Relaxed surfaces of SrNi2Ge2 (I4/mmm)

Miller indices refer to the conventional cell with roughly a = 4.2 Å, c = 10.3 Å. A slab's termination, or an adsorbate's site, needn't be the most stable one. Unless it was free, the lattice is the bulk crystal's, which may come from another functional.

A (103) slab (6 Ge, 6 Ni and 3 Sr atoms), relaxed in RPBE:
15
Lattice="4.2419 0 0 -2.121 8.2481 0 0 0 22.1479" pbc="T T F"
Ni 2.122 1.708 8.151
Sr 2.121 5.131 8.406
Ge 0.001 7.651 8.428
Ge 0.001 2.643 8.492
Ni 0.001 0.29 8.958
Ni 0 6.533 10.576
Ge 0 4.176 10.939
Sr 2.121 1.703 11.074
Ge 2.121 7.478 11.209
Ni 2.121 5.122 11.572
Ni -0.001 3.117 13.19
Ge -0.001 0.764 13.656
Ge 2.12 4.004 13.72
Sr 0 6.524 13.742
Ni 2.12 1.698 13.997

A (103) slab with H added as an adsorbate (12 Ge, 1 H, 12 Ni and 6 Sr atoms), relaxed in RPBE with the first 16 atoms held:
31
Lattice="8.4839 0 0 -2.121 8.2481 0 0 0 22.1479" pbc="T T F"
Ni 2.122 1.708 6.901
Ni 6.364 1.708 6.901
Ge 0.001 2.643 7.242
Ge 4.243 2.643 7.242
Sr 2.121 5.131 7.156
Sr 6.363 5.131 7.156
Ge 0.001 7.651 7.178
Ge 4.243 7.651 7.178
Ni 0.001 0.29 7.708
Ni 4.243 0.29 7.708
Ni 0 6.533 9.326
Ni 4.242 6.533 9.326
Ge 0 4.176 9.689
Ge 4.242 4.176 9.689
Sr 2.121 1.703 9.824
Sr 6.363 1.703 9.824
Ge 6.366 7.479 9.941
Ge 2.117 7.461 9.952
Ni 2.118 5.106 10.323
Ni 6.367 5.132 10.256
Ni 0.001 3.074 11.954
Ni 4.214 3.073 11.956
Ge -0.05 0.754 12.425
Ge 4.271 0.757 12.428
Ge 6.352 3.995 12.403
Ge 2.106 3.94 12.456
Sr -0.008 6.53 12.505
Sr 4.228 6.479 12.475
Ni 6.353 1.714 12.8
Ni 2.11 1.592 12.901
H 2.108 0.419 13.9

A (103) slab with H added as an adsorbate (12 Ge, 1 H, 12 Ni and 6 Sr atoms), relaxed in RPBE with the first 16 atoms held:
31
Lattice="8.4839 0 0 -2.121 8.2481 0 0 0 22.1479" pbc="T T F"
Ni 2.122 1.708 6.901
Ni 6.364 1.708 6.901
Ge 0.001 2.643 7.242
Ge 4.243 2.643 7.242
Sr 2.121 5.131 7.156
Sr 6.363 5.131 7.156
Ge 0.001 7.651 7.178
Ge 4.243 7.651 7.178
Ni 0.001 0.29 7.708
Ni 4.243 0.29 7.708
Ni 0 6.533 9.326
Ni 4.242 6.533 9.326
Ge 0 4.176 9.689
Ge 4.242 4.176 9.689
Sr 2.121 1.703 9.824
Sr 6.363 1.703 9.824
Ge 2.118 7.472 9.945
Ge 6.355 7.476 9.936
Ni 2.146 5.121 10.275
Ni 6.384 5.128 10.254
Ni 4.119 3.081 11.961
Ni -0.15 3.073 12.101
Ge -0.062 0.672 12.357
Ge 4.184 0.744 12.377
Ge 1.998 3.962 12.411
Ge 6.182 4.062 12.398
Sr -0.053 6.486 12.476
Sr 4.141 6.517 12.483
Ni 2.046 1.643 12.717
Ni 6.304 1.717 12.791
H 7.53 2.55 13.447

A (103) slab with H added as an adsorbate (12 Ge, 1 H, 12 Ni and 6 Sr atoms), relaxed in RPBE with the first 16 atoms held:
31
Lattice="8.4839 0 0 -2.121 8.2481 0 0 0 22.1479" pbc="T T F"
Ni 2.122 1.708 6.901
Ni 6.364 1.708 6.901
Ge 0.001 2.643 7.242
Ge 4.243 2.643 7.242
Sr 2.121 5.131 7.156
Sr 6.363 5.131 7.156
Ge 0.001 7.651 7.178
Ge 4.243 7.651 7.178
Ni 0.001 0.29 7.708
Ni 4.243 0.29 7.708
Ni 0 6.533 9.326
Ni 4.242 6.533 9.326
Ge 0 4.176 9.689
Ge 4.242 4.176 9.689
Sr 2.121 1.703 9.824
Sr 6.363 1.703 9.824
Ge 2.12 7.468 9.977
Ge 6.364 7.454 9.984
Ni 2.12 5.117 10.327
Ni 6.362 5.1 10.347
Ni -0.007 3.171 11.942
Ni 4.255 3.156 11.945
Ge -0.003 0.802 12.384
Ge 4.248 0.778 12.397
Ge 2.128 4.02 12.48
Ge 6.361 4.053 12.536
Sr -0.037 6.523 12.554
Sr 4.278 6.546 12.552
Ni 2.125 1.715 12.737
Ni 6.362 1.737 12.78
H 6.359 5.364 13.677

A (103) slab with N added as an adsorbate (12 Ge, 1 N, 12 Ni and 6 Sr atoms), relaxed in RPBE with the first 16 atoms held:
31
Lattice="8.4839 0 0 -2.121 8.2481 0 0 0 22.1479" pbc="T T F"
Ni 2.122 1.708 6.901
Ni 6.364 1.708 6.901
Ge 0.001 2.643 7.242
Ge 4.243 2.643 7.242
Sr 2.121 5.131 7.156
Sr 6.363 5.131 7.156
Ge 0.001 7.651 7.178
Ge 4.243 7.651 7.178
Ni 0.001 0.29 7.708
Ni 4.243 0.29 7.708
Ni 0 6.533 9.326
Ni 4.242 6.533 9.326
Ge 0 4.176 9.689
Ge 4.242 4.176 9.689
Sr 2.121 1.703 9.824
Sr 6.363 1.703 9.824
Ge 2.123 7.434 9.947
Ge 6.36 7.452 9.982
Ni 2.121 5.057 10.364
Ni 6.361 5.094 10.385
Ni -0.012 3.122 11.869
Ni 4.261 3.164 11.868
Ge 4.249 0.825 12.333
Ge -0.005 0.765 12.35
Ge 6.375 3.98 12.514
Ni 2.12 1.668 12.722
Ge 2.113 3.958 12.658
Sr 0.044 6.536 12.711
Sr 4.194 6.527 12.721
Ni 6.368 1.686 12.757
N 2.117 5.563 13.425

A (103) slab with N added as an adsorbate (12 Ge, 1 N, 12 Ni and 6 Sr atoms), relaxed in RPBE with the first 16 atoms held:
31
Lattice="8.4839 0 0 -2.121 8.2481 0 0 0 22.1479" pbc="T T F"
Ni 2.122 1.708 6.901
Ni 6.364 1.708 6.901
Ge 0.001 2.643 7.242
Ge 4.243 2.643 7.242
Sr 2.121 5.131 7.156
Sr 6.363 5.131 7.156
Ge 0.001 7.651 7.178
Ge 4.243 7.651 7.178
Ni 0.001 0.29 7.708
Ni 4.243 0.29 7.708
Ni 0 6.533 9.326
Ni 4.242 6.533 9.326
Ge 0 4.176 9.689
Ge 4.242 4.176 9.689
Sr 2.121 1.703 9.824
Sr 6.363 1.703 9.824
Ge 6.357 7.466 9.922
Ge 2.114 7.424 9.965
Ni 6.385 5.128 10.318
Ni 2.142 5.038 10.464
Ni 4.09 3.139 11.906
Ni -0.138 3.274 11.894
Ge 4.229 0.765 12.275
Ge -0.189 0.955 12.499
Ge 6.202 4.109 12.479
Sr 4.2 6.567 12.517
Ge 2.025 3.929 12.628
Ni 6.21 1.827 12.747
Sr -0.013 6.51 12.666
Ni 2.163 1.577 12.919
N 1.085 0.238 13.594
